Relaxed surfaces of La3LiGeS7 (P63)

Miller indices refer to the conventional cell with roughly a = 10.3 Å, c = 5.8 Å. A slab's termination, or an adsorbate's site, needn't be the most stable one. Unless it was free, the lattice is the bulk crystal's, which may come from another functional.

A (10-10) slab (4 Ge, 12 La, 4 Li and 28 S atoms), relaxed in r2SCAN+rVV10:
48
Lattice="5.828 0 0 0 10.3382 0 0 0 33.1608" pbc="T T F"
S 4.627 1.742 7.85
S 4.551 8.419 8.366
Ge 5.338 0.064 9.049
La 5.728 5.848 9.052
S 1.683 0.005 9.253
S 2.869 5.516 9.572
La 2.965 2.525 10.017
S 0.076 3.567 10.7
La 2.92 8.264 10.878
S 4.495 0.313 11.167
S 0.05 7.206 11.371
Li 1.492 5.14 12.125
Li 4.444 5.128 12.2
S 2.998 3.111 12.845
S 1.551 9.979 13.073
La 5.816 2.106 13.203
S 2.988 6.843 13.443
La 5.792 7.674 14.193
S 0.076 4.791 14.295
S 4.584 0.001 15.102
Ge 2.407 10.328 15.089
La 2.893 4.624 15.297
S 1.544 1.915 15.797
S 1.546 8.743 16.4
S 4.46 6.765 16.761
S 4.458 3.254 17.364
La 5.807 0.545 17.863
S 1.67 5.168 18.059
Ge 5.321 5.179 18.072
S 2.99 0.379 18.866
La 2.878 7.834 18.968
S 0.074 8.664 19.717
La 2.902 3.063 19.957
S 4.465 5.528 20.088
S 0.084 2.058 20.315
Li 1.53 0.041 20.961
Li 4.406 0.029 21.035
S 2.964 8.302 21.79
S 1.581 4.856 21.994
La 0.006 7.243 22.283
S 2.99 1.603 22.461
La 0.051 2.644 23.144
S 5.783 9.992 23.588
S 4.597 5.164 23.908
Ge 2.424 5.105 24.111
La 2.814 9.659 24.109
S 1.637 7.088 24.795
S 1.713 3.427 25.311

A (10-10) slab (4 Ge, 12 La, 4 Li and 28 S atoms), relaxed in r2SCAN+rVV10:
48
Lattice="5.828 0 0 0 10.3382 0 0 0 33.5463" pbc="T T F"
Li 4.081 10.262 8.091
S 3.213 8.137 8.627
S 1.487 4.847 8.769
S 3.139 1.775 9.189
La 0.039 7.321 9.225
La 5.809 2.521 9.938
S 0.136 10.034 9.879
Ge 2.362 5.168 10.779
S 4.551 5.162 10.838
La 2.921 9.868 10.941
S 1.586 7.099 11.623
S 1.537 3.588 12.121
S 4.494 1.597 12.488
S 4.483 8.433 13.022
La 5.785 5.692 13.596
S 1.695 0.002 13.765
Ge 5.348 10.336 13.781
S 2.995 5.52 14.616
La 2.9 2.649 14.719
S 0.085 3.456 15.386
La 2.898 8.213 15.61
S 4.487 0.322 15.811
S 0.083 7.25 15.992
Li 1.488 5.172 16.764
Li 4.402 5.166 16.782
S 2.997 3.088 17.554
S 1.573 10.016 17.735
La 5.812 2.125 17.937
S 2.999 6.882 18.16
La 5.814 7.689 18.827
S 0.081 4.818 18.931
Ge 2.433 0.002 19.765
S 4.609 10.336 19.781
La 2.871 4.646 19.951
S 1.569 1.906 20.524
S 1.58 8.741 21.059
S 4.451 6.75 21.425
S 4.5 3.239 21.924
La 0.007 0.47 22.605
S 1.636 5.176 22.709
Ge 5.276 5.17 22.767
La 2.895 7.817 23.608
S 3.05 0.305 23.667
La 2.953 3.017 24.322
S 0.225 8.563 24.357
S 4.401 5.492 24.777
S 0.299 2.201 24.919
Li 1.167 0.076 25.455

A (10-10) slab (6 Ge, 18 La, 6 Li and 42 S atoms), relaxed in r2SCAN+rVV10 with the first 28 atoms held:
72
Lattice="5.828 0 0 0 10.3382 0 0 0 42.114" pbc="T T F"
S 1.561 1.92 15.815
S 1.561 8.748 16.388
S 4.475 6.759 16.773
S 4.475 3.249 17.345
La 5.814 0.532 17.856
S 1.681 5.169 18.073
Ge 5.332 5.169 18.073
S 3 0.363 18.88
La 2.9 7.832 18.995
S 0.086 8.635 19.654
La 2.9 3.039 19.917
S 4.475 5.499 20.099
S 0.086 2.067 20.283
Li 1.493 0 21.057
Li 4.407 0 21.057
S 3 8.271 21.831
S 1.561 4.839 22.015
La 5.814 7.3 22.196
S 3 1.704 22.46
La 5.814 2.506 23.119
S 0.086 9.975 23.234
Ge 2.418 5.169 24.041
S 4.595 5.169 24.041
La 2.9 9.806 24.258
S 1.561 7.089 24.769
S 1.561 3.579 25.341
S 4.475 1.59 25.726
S 4.475 8.418 26.299
S 4.636 1.752 7.856
S 4.561 8.43 8.371
Ge 5.348 0.076 9.056
La 5.738 5.859 9.056
S 1.694 0.015 9.255
S 2.879 5.525 9.579
La 2.975 2.534 10.024
S 0.087 3.574 10.706
La 2.932 8.275 10.882
S 4.507 0.324 11.173
S 0.062 7.216 11.373
Li 1.505 5.151 12.123
Li 4.455 5.137 12.205
S 3.008 3.119 12.853
S 1.562 9.993 13.07
La 0.001 2.116 13.212
S 2.999 6.853 13.446
La 5.803 7.683 14.193
S 0.088 4.801 14.297
S 4.596 0.008 15.097
Ge 2.418 10.337 15.086
La 2.901 4.633 15.3
La 5.815 5.705 26.814
Ge 5.333 0.001 27.028
S 1.682 10.33 27.017
S 3.002 5.537 27.817
La 2.889 2.655 27.921
S 0.085 3.485 28.668
La 2.915 8.222 28.902
S 4.476 0.346 29.044
S 0.094 7.22 29.261
Li 1.541 5.201 29.909
Li 4.419 5.187 29.991
S 2.976 3.122 30.741
S 1.593 10.014 30.941
La 0.018 2.063 31.232
S 3.001 6.764 31.408
La 0.061 7.805 32.09
S 5.793 4.813 32.535
S 4.608 10.324 32.859
La 2.824 4.479 33.058
Ge 2.434 10.262 33.058
S 1.647 1.908 33.743
S 1.722 8.586 34.258
